Relaxed surfaces of TlAgZn2As2Se6 (I222)

Miller indices refer to the conventional cell with roughly a = 10.7 Å, b = 10.2 Å, c = 11.7 Å. A slab's termination, or an adsorbate's site, needn't be the most stable one. Unless it was free, the lattice is the bulk crystal's, which may come from another functional.

A (101) slab (4 Ag, 8 As, 24 Se, 4 Tl and 8 Zn atoms), relaxed in r2SCAN with the first 18 atoms held:
48
Lattice="9.3655 0 0 -3.9902 8.4729 0 0 0 30.3403" pbc="T T F"
Se -1.973 6.194 11.504
Zn 8.063 0.826 13.25
Se 3.724 5.018 13.291
Zn 4.898 2.834 13.365
Se 7.377 3.206 13.447
Se 1.075 0.317 13.516
Tl 0.737 5.474 13.957
As 1.579 2.07 15.051
Se 2.898 8.1 15.081
Se 3.956 1.487 15.259
As 4.438 6.198 15.289
Tl -1.489 6.886 16.383
Se 3.067 4.994 16.824
Se 6.986 3.454 16.893
Se 0.817 0.922 17.049
Zn 7.706 1.053 16.976
Zn 4.541 3.061 17.09
Se 0.318 4.741 18.837
As 1.693 2.369 7.2
Se -0.248 3.736 7.482
Se 3.258 3.827 8.241
Tl 6.318 2.151 8.523
Se 0.92 0.554 8.785
Zn 1.217 4.882 9.072
Se 0.921 7.373 9.055
Zn -1.426 7.541 9.527
Se 7.606 0.169 10.921
Ag 1.725 1.404 11.139
As -1.54 3.85 11.128
Se 4.389 1.775 11.194
Se 0.839 3.945 11.339
As 1.346 8.032 11.375
Ag 4.87 6.507 11.518
Ag 1.675 2.592 18.822
As 4.556 0.054 18.965
Se -2.915 6.327 19.002
Se 6.965 0.141 19.147
As 7.378 4.134 19.212
Ag 3.774 6.045 19.202
Se 4.141 2.367 19.419
Zn 1.303 5.81 20.813
Zn -2.229 7.068 21.269
Se 0.151 7.862 21.285
Se 3.348 4.955 21.555
Tl 6.483 2.047 21.817
Se 5.313 8.465 22.1
Se 6.724 5.254 22.858
As 4.661 6.428 23.141

A (101) slab (4 Ag, 8 As, 24 Se, 4 Tl and 8 Zn atoms), relaxed in r2SCAN with the first 16 atoms held:
48
Lattice="9.3655 0 0 -3.9902 8.4729 0 0 0 29.985" pbc="T T F"
Se 0.486 1.132 13.114
Zn 0.834 5.412 13.072
Zn -2.33 7.42 13.187
Se 3.212 4.902 13.339
Se 0.149 7.792 13.27
Tl 6.864 1.587 13.779
Se -0.341 4.213 14.904
As 3.716 6.656 14.873
As 1.199 2.311 15.112
Se 6.093 6.073 15.081
Tl 4.638 2.999 16.206
Se -0.172 1.108 16.646
Se -0.243 8.04 16.715
Zn 0.477 5.639 16.798
Se 2.953 5.507 16.871
Zn -2.688 7.647 16.913
Se 4.756 0.968 7.535
As 5.061 6.169 7.468
Se 4.828 8.415 7.495
Tl -0.728 6.918 8.277
Se 3.365 5.084 8.597
Zn 6.859 0.881 8.67
Se 7.099 3.489 8.813
Zn 4.639 2.937 8.91
Se 0.429 4.774 10.735
As 0.517 8.455 10.95
Se 6.913 0.046 11.004
Se -2.792 6.43 10.97
As -1.879 4.175 11.075
Ag 3.934 6.067 11.08
Se 4.23 2.336 11.296
Ag 1.714 2.668 11.418
Ag 3.82 7.273 18.567
Se 6.439 0.935 18.689
Ag 0.574 2.257 18.905
As 6.714 4.665 18.91
As 4.191 0.183 19.035
Se 3.223 2.387 18.981
Se -0.222 4.8 19.015
Se -3.093 7.008 19.25
Zn 6.808 1.562 21.075
Se 6.259 4.022 21.172
Zn 4.001 2.694 21.315
Se -0.073 1.323 21.388
Tl -0.66 6.875 21.708
Se 4.976 0.828 22.45
As 0.186 3.32 22.517
Se 2.317 4.066 22.49

A (011) slab (4 Ag, 8 As, 24 Se, 4 Tl and 8 Zn atoms), relaxed in r2SCAN:
48
Lattice="9.3655 0 0 3.2385 8.7877 0 0 0 29.7352" pbc="T T F"
Se 7.42 7.186 7.257
As 5.508 5.921 7.785
Tl 2.996 1.345 8.383
Se 10.588 5.227 8.745
Se 6.734 3.902 8.861
Zn 8.284 5.803 9.088
Se 4.555 7.652 9.244
Ag 11.347 7.563 9.53
Se 9.981 2.313 10.732
Se 3.906 4.063 10.744
As 4.474 0.182 11.016
Zn 7.528 2.784 10.984
As 10.889 4.537 11.015
Se 6.894 0.354 11.091
Zn 4.98 6.299 11.242
Se 7.521 6.579 11.359
Ag 1.395 1.239 13.021
Zn 4.422 3.225 13.002
Se 3.768 7.458 13.027
Se 6.867 3.689 13.218
Se 4.017 0.831 13.256
Tl 10.092 7.088 13.599
Se 2.991 4.337 14.64
As 7.37 1.809 14.702
As 4.368 6.245 15.033
Se 9.637 2.44 15.095
Tl 7.838 5.518 16.137
Se 3.207 0.266 16.479
Se 2.778 7.368 16.518
Zn 0.82 0.714 16.733
Se 6.439 2.791 16.709
Ag 3.73 2.867 16.714
Se 9.205 7.753 18.377
Zn 7.108 1.253 18.494
Se 5.897 6.189 18.644
As 9.957 3.887 18.72
As 6.895 8.4 18.719
Zn 3.398 6.435 18.751
Se 9.578 1.487 18.992
Se 2.992 3.97 19.003
Ag 6.959 4.504 20.205
Se 5.986 2.119 20.491
Zn 9.67 6.769 20.648
Se 11.99 7.566 20.874
Se 9.413 4.408 20.99
Tl 3.078 1.402 21.353
As 7.28 0.627 21.95
Se 8.671 8.058 22.478

A (110) slab (4 Ag, 8 As, 24 Se, 4 Tl and 8 Zn atoms), relaxed in r2SCAN with the first 21 atoms held:
48
Lattice="9.3655 0 0 -2.1367 9.1185 0 0 0 28.0728" pbc="T T F"
Tl 1.489 1.106 11.436
Se 4.476 1.91 11.377
Tl 6.492 7.417 11.436
As 3.053 8.709 11.392
Se 1.59 4.198 11.495
As -0.831 4.363 11.481
Se 1.513 7.932 13.14
Se 8.144 2.864 13.293
Se 4.807 5.58 13.27
Zn 2.33 5.577 13.42
Ag 5.541 3.032 13.549
Se 5.065 8.938 14.523
Se -1.419 6.843 14.658
As 2.043 2.101 14.929
Zn -0.834 4.468 15.098
Zn 2.688 8.911 15.098
As 5.57 6.729 15.267
Se 1.611 4.441 15.537
Se 4.308 2.114 15.672
Ag 7.814 1.23 16.646
Zn -0.477 7.803 16.775
Se 1.656 4.206 6.879
Se 4.731 2.244 7.361
As 5.726 6.379 7.564
Se -1.284 6.628 7.805
Se 5.436 8.713 8.016
Zn -0.428 4.478 8.081
Zn 5.267 0.001 8.159
As 2.573 2.617 8.348
Ag 2.434 5.298 9.218
Zn 5.713 3.046 9.528
Se 1.641 7.883 9.547
Se 8.188 2.777 9.632
Se 5.05 5.389 9.711
Se 1.106 1.114 16.922
Se 7.09 3.742 16.876
Se 1.964 7.471 16.932
Tl 4.642 5.616 18.637
Se 7.656 6.819 18.688
As -0.97 4.5 18.771
Se 4.8 8.872 18.758
As 2.37 8.961 18.882
Tl 2.249 2.882 19.21
Zn 7.828 1.561 20.058
Se 6.871 3.747 20.42
Ag -0.304 8.269 20.375
Se 2.066 7.338 20.53
Se 0.61 1.267 20.938

A (100) slab (4 Ag, 8 As, 24 Se, 4 Tl and 8 Zn atoms), relaxed in r2SCAN with the first 18 atoms held:
48
Lattice="10.0341 0 0 0 11.6362 0 0 0 25.1128" pbc="T T F"
Se 0.843 4.332 10.816
Se 9.191 7.304 10.816
Se 6.233 4.277 11.172
Se 3.801 7.359 11.172
Se 8.392 1.337 11.446
Se 1.642 10.299 11.446
Tl 5.017 1.791 12.556
Zn 0 2.835 12.556
Ag 2.121 5.818 12.556
Ag 7.913 5.818 12.556
Zn 0 8.801 12.556
Tl 5.017 9.845 12.556
Se 1.642 1.337 13.667
Se 8.392 10.299 13.667
Se 3.801 4.277 13.941
Se 6.233 7.359 13.941
Se 9.191 4.332 14.297
Se 0.843 7.304 14.297
Se 2.947 9.574 7.855
Zn 4.864 8.43 8.107
Se 3.425 4.513 8.205
Tl 0.527 5.923 8.201
Se 6.711 7.143 8.313
Se 9.085 10.029 8.424
Ag 3.513 0.502 8.468
Se 1.211 1.621 8.458
Se 5.736 0.617 9.614
As 7.191 2.505 9.677
Zn 4.943 5.687 9.689
As 2.621 2.975 9.887
As 2.014 8.465 9.881
As 7.646 8.882 9.889
Zn 10.024 0.053 9.98
Zn 0.04 11.563 15.104
As 2.616 8.7 15.244
As 7.594 2.903 15.254
As 2.157 3.072 15.314
Zn 4.869 5.968 15.439
As 7.588 8.706 15.431
Se 5.836 9.819 16.496
Se 9.12 1.725 16.712
Se 1.242 10.081 16.665
Se 3.408 1.592 16.794
Se 6.709 4.629 16.851
Se 3.323 7.121 16.91
Ag 7.406 11.62 16.938
Zn 4.963 3.182 16.998
Tl 0.054 7.237 17.236
